Relaxed structures: Al0.25Ga0.75N/AlN on Al0.25Ga0.75N(0001)

Each layer is strained to the substrate's lattice, and an alloy is one quasirandom cell.

A superlattice of the two layers (Al30Ga18N48), relaxed in r2SCAN:
96
Lattice="6.324 0 0 -3.162 5.4767 0 0 0 30.1429" pbc="T T T"
N 3.162 3.654 0.639
N 1.543 0.931 0.663
N 4.781 0.932 0.659
N -0.001 3.61 0.654
Al -0.001 1.828 1.281
Ga 3.163 1.825 1.27
Ga -1.578 4.562 1.283
Ga 1.578 4.563 1.279
N 3.163 1.827 3.22
N -0.003 1.866 3.192
N -1.549 4.543 3.25
N 1.547 4.545 3.24
Ga 1.576 0.917 3.838
Ga 4.747 0.914 3.845
Al 0.002 3.646 3.834
Ga 3.158 3.651 3.855
N 0.037 3.669 5.737
N 1.615 0.935 5.796
N 4.71 0.895 5.815
N 3.128 3.631 5.824
Ga 0 1.832 6.39
Al 3.165 1.825 6.395
Ga -1.572 4.561 6.387
Al 1.576 4.563 6.383
N 0.001 1.828 8.341
N 3.163 1.822 8.298
N -1.575 4.565 8.346
N 1.575 4.565 8.287
Ga 3.156 3.651 8.941
Ga 1.584 0.917 8.967
Ga 4.741 0.909 8.956
Ga 0.007 3.653 8.969
N 1.546 0.933 10.935
N 4.779 0.93 10.927
N 0.003 3.613 10.929
N 3.16 3.654 10.903
Al 0 1.829 11.535
Ga 3.163 1.825 11.532
Ga -1.578 4.563 11.538
Ga 1.579 4.564 11.544
N -0.001 1.868 13.445
N 3.163 1.827 13.484
N -1.547 4.545 13.504
N 1.547 4.545 13.507
Ga 1.573 0.917 14.1
Ga 4.751 0.917 14.103
Al 0 3.645 14.097
Ga 3.162 3.653 14.112
N 0 3.647 16.007
N 1.578 0.914 16.065
N 4.745 0.915 16.066
N 3.162 3.65 16.072
Al 0 1.832 16.613
Al 3.161 1.825 16.618
Al -1.575 4.561 16.607
Al 1.574 4.56 16.607
N 0 1.829 18.504
N 3.161 1.824 18.507
N -1.577 4.562 18.5
N 1.577 4.562 18.5
Al 1.58 0.912 19.069
Al 4.743 0.912 19.069
Al 0 3.651 19.075
Al 3.162 3.652 19.066
N 1.58 0.912 20.96
N 4.743 0.912 20.96
N 0 3.651 20.964
N 3.161 3.652 20.958
Al -0.001 1.825 21.528
Al 3.162 1.826 21.525
Al -1.582 4.563 21.528
Al 1.581 4.563 21.528
N -0.001 1.825 23.419
N 3.162 1.826 23.418
N -1.582 4.563 23.419
N 1.581 4.563 23.419
Al 1.581 0.912 23.985
Al 4.742 0.912 23.985
Al 0 3.651 23.984
Al 3.162 3.65 23.988
N 1.581 0.912 25.876
N 4.742 0.912 25.877
N 0 3.651 25.876
N 3.162 3.65 25.881
Al 0 1.825 26.441
Al 3.161 1.823 26.448
Al -1.58 4.565 26.445
Al 1.579 4.564 26.445
N 0 1.825 28.33
N 3.161 1.822 28.342
N -1.579 4.565 28.338
N 1.578 4.565 28.338
Al 1.576 0.913 28.908
Al 4.747 0.914 28.907
Al -0.001 3.647 28.903
Al 3.162 3.652 28.895

A superlattice of the two layers (Al31Ga17N48), relaxed in r2SCAN:
96
Lattice="6.324 0 0 -3.162 5.4767 0 0 0 30.1429" pbc="T T T"
N 3.164 1.827 0.633
N -0.003 1.865 0.662
N -1.549 4.542 0.663
N 1.547 4.544 0.653
Ga 1.583 0.914 1.276
Ga 4.74 0.91 1.284
Al 0.002 3.653 1.273
Ga 3.158 3.65 1.285
N 1.618 0.934 3.235
N 0.036 3.673 3.177
N 4.708 0.893 3.254
N 3.128 3.631 3.258
Ga 0 1.833 3.824
Al 3.165 1.826 3.837
Ga -1.573 4.562 3.829
Al 1.576 4.563 3.824
N 3.162 1.823 5.741
N 1.576 4.565 5.73
N 0.001 1.829 5.779
N -1.576 4.565 5.789
Ga 1.583 0.918 6.409
Ga 4.742 0.91 6.398
Ga 0.007 3.652 6.411
Ga 3.156 3.65 6.386
N 3.16 3.653 8.348
N 1.545 0.933 8.38
N 4.779 0.931 8.37
N 0.002 3.611 8.374
Al -0.001 1.828 8.985
Ga 3.164 1.825 8.976
Ga -1.579 4.562 8.985
Ga 1.579 4.565 8.986
N 3.164 1.827 10.928
N -0.003 1.865 10.898
N 1.548 4.546 10.949
N -1.549 4.543 10.955
Ga 1.576 0.917 11.545
Al 0.002 3.646 11.542
Ga 4.747 0.914 11.554
Ga 3.159 3.652 11.563
N 0.037 3.668 13.446
N 1.615 0.935 13.505
N 4.71 0.894 13.526
N 3.128 3.631 13.532
Ga 0 1.833 14.107
Al 3.164 1.826 14.107
Ga -1.573 4.56 14.1
Al 1.577 4.562 14.095
N 3.162 1.824 16.009
N 1.576 4.562 16.002
N 0 1.829 16.065
N -1.577 4.563 16.061
Al 1.587 0.915 16.602
Al 4.737 0.908 16.591
Al 3.156 3.648 16.589
Al 0.006 3.655 16.608
N 1.583 0.914 18.494
N 4.74 0.91 18.487
N 0.003 3.653 18.497
N 3.159 3.65 18.486
Al -0.001 1.825 19.057
Al 3.162 1.826 19.059
Al -1.582 4.564 19.057
Al 1.582 4.564 19.061
N -0.001 1.825 20.951
N 3.162 1.826 20.951
N -1.582 4.563 20.95
N 1.582 4.564 20.953
Al 1.581 0.913 21.518
Al 4.743 0.913 21.52
Al 0 3.651 21.517
Al 3.162 3.651 21.519
N 1.581 0.913 23.411
N 4.743 0.913 23.412
N -0.001 3.651 23.411
N 3.162 3.651 23.412
Al 0 1.825 23.979
Al 3.161 1.825 23.98
Al -1.581 4.564 23.979
Al 1.581 4.564 23.978
N 0 1.825 25.872
N 3.161 1.825 25.875
N -1.581 4.564 25.871
N 1.581 4.564 25.871
Al 1.579 0.911 26.443
Al 4.744 0.912 26.44
Al -0.001 3.651 26.439
Al 3.162 3.653 26.44
N 1.578 0.911 28.338
N 4.745 0.911 28.334
N -0.001 3.651 28.331
N 3.162 3.654 28.334
Al -0.002 1.828 28.907
Al 3.163 1.826 28.89
Al -1.58 4.561 28.906
Al 1.579 4.562 28.901
